Relaxed surfaces of MoTa4C4 (P3m1)

Miller indices refer to the conventional cell with roughly a = 3.1 Å, c = 12.6 Å. A slab's termination, or an adsorbate's site, needn't be the most stable one. Unless it was free, the lattice is the bulk crystal's, which may come from another functional.

A (10-13) slab (20 C, 5 Mo and 20 Ta atoms), relaxed in r2SCAN with the first 9 atoms held:
45
Lattice="3.1312 0 0 1.5656 14.9271 0 0 0 24.5447" pbc="T T F"
Ta 1.566 6.071 11.997
Ta 1.566 2.986 12.148
C 3.131 4.581 12.106
C 3.131 1.398 12.194
Ta 3.131 11.573 12.339
C 1.566 13.158 12.292
Ta 3.131 14.76 12.254
C 1.566 9.983 12.384
Mo 3.131 8.576 12.547
C 3.132 7.565 7.496
C 3.132 4.379 7.573
C 3.131 1.241 7.672
Ta 1.567 5.968 7.73
Ta 1.567 9.004 7.693
Ta 1.566 2.817 7.805
C 1.565 12.994 7.752
Ta 3.13 14.602 7.916
Mo 3.131 11.626 8.08
C 1.566 6.04 9.827
Ta 3.133 7.54 9.795
C 1.566 2.89 9.898
Ta 3.132 4.473 9.893
Ta 3.131 1.315 9.972
C 3.131 14.651 10.02
C 3.131 11.472 10.111
Ta 1.565 13.064 10.079
Mo 1.564 10.03 10.245
Ta 3.132 4.595 14.313
Ta 3.132 1.486 14.415
C 1.566 3.078 14.38
Ta 1.566 13.283 14.525
C 3.131 14.836 14.464
Ta 1.565 10.094 14.587
C 3.131 11.674 14.587
Mo 1.564 7.111 14.716
C 3.131 8.528 14.68
Ta 1.566 3.028 16.507
Ta 3.132 14.882 16.569
Ta 3.131 11.774 16.685
C 3.131 1.578 16.762
Mo 3.13 5.68 16.757
Ta 3.13 8.62 16.766
C 1.565 13.322 16.835
C 1.565 10.186 16.888
C 1.565 7.017 16.99

A (10-12) slab (20 C, 5 Mo and 20 Ta atoms), relaxed in r2SCAN with the first 17 atoms held:
45
Lattice="3.1312 0 0 0 13.64 0 0 0 27.4657" pbc="T T F"
C 1.566 1.299 11.535
Ta 0 13.383 11.846
C 1.566 11.824 12.155
Ta 1.566 7.902 12.426
Mo 0 10.464 12.551
C 0 6.45 12.782
Ta 1.566 4.885 13.089
C 0 3.327 13.399
Ta 1.566 1.794 13.72
C 0 0.221 14.023
Ta 1.566 12.305 14.334
C 0 10.746 14.644
Ta 0 6.824 14.914
Mo 1.566 9.386 15.039
C 1.566 5.372 15.27
Ta 0 3.807 15.577
C 1.566 2.249 15.887
C 0 8.587 7.762
Ta 1.566 9.977 7.786
Ta 1.566 7.054 8.27
C 0 5.482 8.367
Ta 1.566 3.986 8.847
C 0 2.419 8.969
Ta 1.566 0.913 9.469
C 0 12.976 9.559
Ta 0 8.985 10.022
Mo 1.566 11.639 10.017
C 1.566 7.492 10.313
Ta 0 5.957 10.647
C 1.566 4.401 10.894
Ta 0 2.862 11.236
Ta 0 0.721 16.195
C 1.566 12.793 16.524
Ta 0 11.241 16.771
C 1.566 9.701 17.137
Mo 0 8.297 17.432
Ta 1.566 5.652 17.475
C 0 4.231 17.868
Ta 1.566 2.625 17.953
C 0 1.145 18.476
Ta 1.566 13.241 18.573
C 0 11.718 19.042
Ta 1.566 10.184 19.166
Mo 1.566 7.369 19.622
C 0 8.644 19.677

A (10-13) slab (16 C, 4 Mo and 16 Ta atoms), relaxed in RPBE with the first 18 atoms held:
36
Lattice="3.1545 0 0 1.5773 15.041 0 0 0 22.3324" pbc="T T F"
Ta 3.155 7.606 9.741
C 1.577 2.9 9.941
Ta 3.155 4.5 9.894
C 1.577 6.106 9.852
Ta 3.155 1.322 10.001
C 3.155 14.751 10.039
C 3.155 11.549 10.131
Ta 1.577 13.153 10.087
Mo 1.577 10.139 10.301
Ta 1.577 6.118 12.031
C 3.155 4.617 12.143
C 3.155 1.412 12.232
Ta 1.577 3.011 12.185
C 1.577 13.262 12.33
Ta 3.155 14.875 12.292
C 1.577 10.06 12.422
Ta 3.155 11.664 12.378
Mo 3.155 8.651 12.592
C 3.154 7.619 7.445
C 3.155 4.397 7.56
Ta 1.577 9.076 7.647
C 3.155 1.24 7.685
Ta 1.578 6.012 7.715
Ta 1.577 2.843 7.821
C 1.577 13.08 7.758
Ta 3.154 14.69 7.927
Mo 3.154 11.69 8.081
Ta 3.155 1.469 14.347
Ta 3.154 4.577 14.278
C 1.577 3.102 14.529
Ta 1.577 13.366 14.452
Mo 1.577 7.215 14.593
Ta 1.577 10.177 14.564
C 3.155 14.936 14.611
C 3.155 11.772 14.678
C 3.154 8.566 14.838

A (10-13) slab (16 C, 4 Mo and 16 Ta atoms), relaxed in RPBE with the first 18 atoms held:
36
Lattice="3.1545 0 0 1.5773 15.041 0 0 0 22.3324" pbc="T T F"
C 3.154 7.619 6.195
C 3.155 4.397 6.31
C 3.155 1.24 6.435
Ta 1.577 9.076 6.397
Ta 1.578 6.012 6.465
C 1.577 13.08 6.508
Ta 1.577 2.843 6.571
Ta 3.154 14.69 6.677
Mo 3.154 11.69 6.831
Ta 3.155 7.606 8.491
Ta 3.155 4.5 8.644
C 1.577 6.106 8.602
C 1.577 2.9 8.691
Ta 3.155 1.322 8.751
Ta 1.577 13.153 8.837
C 3.155 14.751 8.789
C 3.155 11.549 8.881
Mo 1.577 10.139 9.051
Ta 1.578 6.125 10.784
Ta 1.578 3.004 10.873
C 3.155 4.601 10.906
C 3.155 1.402 11.009
Ta 3.155 14.866 10.963
Ta 3.155 11.656 11.082
C 1.577 13.252 11.111
Mo 3.154 8.67 11.24
C 1.577 10.086 11.19
Ta 3.155 4.558 13.018
Ta 3.155 1.454 13.086
Ta 1.578 13.357 13.195
C 1.577 3.087 13.262
Mo 1.577 7.212 13.293
Ta 1.577 10.172 13.296
C 3.155 14.928 13.34
C 3.155 11.763 13.415
C 3.154 8.56 13.522

A (10-13) slab (16 C, 4 Mo and 16 Ta atoms), relaxed in RPBE with the first 18 atoms held:
36
Lattice="3.1545 0 0 1.5773 15.041 0 0 0 22.3324" pbc="T T F"
C 3.154 8.566 6.245
C 3.155 11.772 6.405
Mo 1.577 7.215 6.49
Ta 1.577 10.177 6.518
C 3.155 14.936 6.472
C 1.577 3.102 6.553
Ta 1.577 13.366 6.63
Ta 3.155 1.469 6.736
Ta 3.154 4.577 6.804
Mo 3.155 8.651 8.491
C 1.577 10.06 8.661
Ta 3.155 11.664 8.705
C 1.577 13.262 8.752
Ta 3.155 14.875 8.79
C 3.155 1.412 8.851
Ta 1.577 3.011 8.897
C 3.155 4.617 8.94
Ta 1.577 6.118 9.051
Mo 1.577 10.124 10.788
Ta 1.577 13.166 10.95
Ta 3.154 1.315 10.997
C 3.154 11.557 10.969
Ta 3.155 4.521 11.148
C 3.154 14.766 11.061
C 1.577 2.908 11.171
C 1.578 6.095 11.231
Ta 3.155 7.607 11.256
Mo 3.154 11.706 12.997
Ta 3.154 14.703 13.146
Ta 1.577 2.849 13.251
Ta 1.578 6.019 13.342
C 1.577 13.094 13.308
C 3.155 1.248 13.379
Ta 1.578 9.083 13.392
C 3.155 4.41 13.506
C 3.155 7.628 13.58

A (10-13) slab with H added as an adsorbate (32 C, 1 H, 8 Mo and 32 Ta atoms), relaxed in RPBE with the first 36 atoms held:
73
Lattice="6.3091 0 0 1.5773 15.041 0 0 0 22.3324" pbc="T T F"
C 3.154 7.619 6.195
C 6.309 7.619 6.195
C 3.155 4.397 6.31
C 6.309 4.397 6.31
C 3.155 1.24 6.435
C 6.309 1.24 6.435
Ta 1.577 9.076 6.397
Ta 4.732 9.076 6.397
Ta 1.578 6.012 6.465
Ta 4.732 6.012 6.465
C 1.577 13.08 6.508
C 4.732 13.08 6.508
Ta 1.577 2.843 6.571
Ta 4.732 2.843 6.571
Ta 3.154 14.69 6.677
Ta 6.309 14.69 6.677
Mo 3.154 11.69 6.831
Mo 6.309 11.69 6.831
Ta 3.155 7.606 8.491
Ta 6.309 7.606 8.491
Ta 3.155 4.5 8.644
Ta 6.309 4.5 8.644
C 1.577 6.106 8.602
C 4.732 6.106 8.602
C 1.577 2.9 8.691
C 4.732 2.9 8.691
Ta 3.155 1.322 8.751
Ta 6.309 1.322 8.751
Ta 1.577 13.153 8.837
Ta 4.732 13.153 8.837
C 3.155 14.751 8.789
C 6.309 14.751 8.789
C 3.155 11.549 8.881
C 6.309 11.549 8.881
Mo 1.577 10.139 9.051
Mo 4.732 10.139 9.051
Ta 1.579 6.128 10.788
Ta 4.729 6.127 10.788
Ta 1.576 3.001 10.87
Ta 4.729 3.001 10.87
C 3.154 4.601 10.91
C 6.309 4.601 10.91
C 3.154 1.399 11.005
C 6.308 1.4 11.005
Ta 3.156 14.86 10.96
Ta 6.309 14.859 10.96
Ta 3.155 11.654 11.083
Ta 6.309 11.653 11.08
C 4.731 13.249 11.108
C 1.577 13.251 11.109
Mo 3.155 8.662 11.246
Mo 6.31 8.659 11.249
C 1.576 10.078 11.187
C 4.735 10.077 11.187
Ta 3.153 4.526 13.025
Ta 6.308 4.55 13.018
Ta 3.153 1.441 13.082
Ta 6.309 1.45 13.081
Ta 1.577 13.359 13.194
Ta 4.73 13.357 13.194
C 1.574 3.079 13.255
C 4.732 3.079 13.255
Mo 1.588 7.217 13.335
Mo 4.725 7.217 13.335
Ta 1.573 10.171 13.291
Ta 4.737 10.171 13.291
C 3.154 14.924 13.344
C 6.309 14.924 13.34
C 3.154 11.764 13.409
C 6.308 11.767 13.412
C 3.154 8.598 13.501
C 6.309 8.564 13.524
H 3.155 6.155 14.1

A (10-13) slab with H added as an adsorbate (32 C, 1 H, 8 Mo and 32 Ta atoms), relaxed in RPBE with the first 36 atoms held:
73
Lattice="6.3091 0 0 1.5773 15.041 0 0 0 22.3324" pbc="T T F"
C 3.154 8.566 6.245
C 6.309 8.566 6.245
C 3.155 11.772 6.405
C 6.309 11.772 6.405
Mo 1.577 7.215 6.49
Mo 4.732 7.215 6.49
Ta 1.577 10.177 6.518
Ta 4.732 10.177 6.518
C 3.155 14.936 6.472
C 6.309 14.936 6.472
C 1.577 3.102 6.553
C 4.732 3.102 6.553
Ta 1.577 13.366 6.63
Ta 4.732 13.366 6.63
Ta 3.155 1.469 6.736
Ta 6.309 1.469 6.736
Ta 3.154 4.577 6.804
Ta 6.309 4.577 6.804
Mo 3.155 8.651 8.491
Mo 6.309 8.651 8.491
C 1.577 10.06 8.661
C 4.732 10.06 8.661
Ta 3.155 11.664 8.705
Ta 6.309 11.664 8.705
C 1.577 13.262 8.752
C 4.732 13.262 8.752
Ta 3.155 14.875 8.79
Ta 6.309 14.875 8.79
C 3.155 1.412 8.851
C 6.309 1.412 8.851
Ta 1.577 3.011 8.897
Ta 4.732 3.011 8.897
C 3.155 4.617 8.94
C 6.309 4.617 8.94
Ta 1.577 6.118 9.051
Ta 4.732 6.118 9.051
Mo 1.576 10.128 10.79
Mo 4.731 10.128 10.791
Ta 3.151 1.32 10.993
Ta 6.31 1.321 10.993
C 3.154 11.55 10.976
C 6.309 11.558 10.973
Ta 1.585 13.162 10.953
Ta 4.725 13.161 10.954
Ta 3.156 4.517 11.146
Ta 6.309 4.517 11.146
C 3.155 14.767 11.056
C 6.309 14.765 11.054
C 1.577 2.91 11.169
C 4.732 2.908 11.168
C 1.577 6.097 11.231
C 4.733 6.097 11.23
Ta 3.156 7.611 11.266
Ta 6.311 7.608 11.262
Mo 3.154 11.701 13.008
Mo 6.309 11.714 12.999
Ta 3.155 14.703 13.141
Ta 6.31 14.704 13.138
Ta 4.731 2.847 13.248
Ta 1.578 2.847 13.25
Ta 1.574 6.015 13.341
Ta 4.736 6.016 13.34
C 1.575 13.103 13.301
C 4.735 13.104 13.302
C 3.155 1.248 13.378
C 6.308 1.247 13.379
Ta 1.569 9.059 13.424
Ta 4.744 9.059 13.424
C 3.156 4.405 13.507
C 6.31 4.403 13.505
C 3.156 7.606 13.574
C 6.31 7.61 13.592
H 3.156 10.182 14.191

A (10-13) slab with H added as an adsorbate (32 C, 1 H, 8 Mo and 32 Ta atoms), relaxed in RPBE with the first 36 atoms held:
73
Lattice="6.3091 0 0 1.5773 15.041 0 0 0 22.3324" pbc="T T F"
C 3.154 7.619 6.195
C 6.309 7.619 6.195
C 3.155 4.397 6.31
C 6.309 4.397 6.31
C 3.155 1.24 6.435
C 6.309 1.24 6.435
Ta 1.577 9.076 6.397
Ta 4.732 9.076 6.397
Ta 1.578 6.012 6.465
Ta 4.732 6.012 6.465
C 1.577 13.08 6.508
C 4.732 13.08 6.508
Ta 1.577 2.843 6.571
Ta 4.732 2.843 6.571
Ta 3.154 14.69 6.677
Ta 6.309 14.69 6.677
Mo 3.154 11.69 6.831
Mo 6.309 11.69 6.831
Ta 3.155 7.606 8.491
Ta 6.309 7.606 8.491
Ta 3.155 4.5 8.644
Ta 6.309 4.5 8.644
C 1.577 6.106 8.602
C 4.732 6.106 8.602
C 1.577 2.9 8.691
C 4.732 2.9 8.691
Ta 3.155 1.322 8.751
Ta 6.309 1.322 8.751
Ta 1.577 13.153 8.837
Ta 4.732 13.153 8.837
C 3.155 14.751 8.789
C 6.309 14.751 8.789
C 3.155 11.549 8.881
C 6.309 11.549 8.881
Mo 1.577 10.139 9.051
Mo 4.732 10.139 9.051
Ta 1.577 6.128 10.782
Ta 4.731 6.126 10.784
Ta 1.576 3.007 10.878
Ta 4.73 3 10.87
C 3.155 4.603 10.917
C 6.308 4.603 10.918
C 3.153 1.403 11.006
C 6.309 1.403 11.006
Ta 3.156 14.863 10.961
Ta 6.311 14.86 10.959
Ta 3.154 11.657 11.081
Ta 6.309 11.656 11.082
C 1.577 13.251 11.11
C 4.732 13.251 11.11
Mo 3.157 8.662 11.247
Mo 6.308 8.661 11.246
C 1.578 10.08 11.187
C 4.733 10.078 11.187
Ta 3.155 4.547 13.032
Ta 6.307 4.547 13.032
Ta 3.158 1.45 13.082
Ta 6.306 1.449 13.082
C 1.576 3.059 13.239
Ta 1.577 13.357 13.194
Ta 4.731 13.359 13.194
C 4.731 3.084 13.258
Mo 1.579 7.213 13.349
Mo 4.734 7.222 13.307
Ta 1.578 10.174 13.292
Ta 4.732 10.182 13.291
C 3.155 14.926 13.341
C 6.31 14.924 13.348
C 3.155 11.766 13.414
C 6.308 11.765 13.413
C 3.153 8.569 13.513
C 6.311 8.569 13.512
H 1.576 5.484 14.08
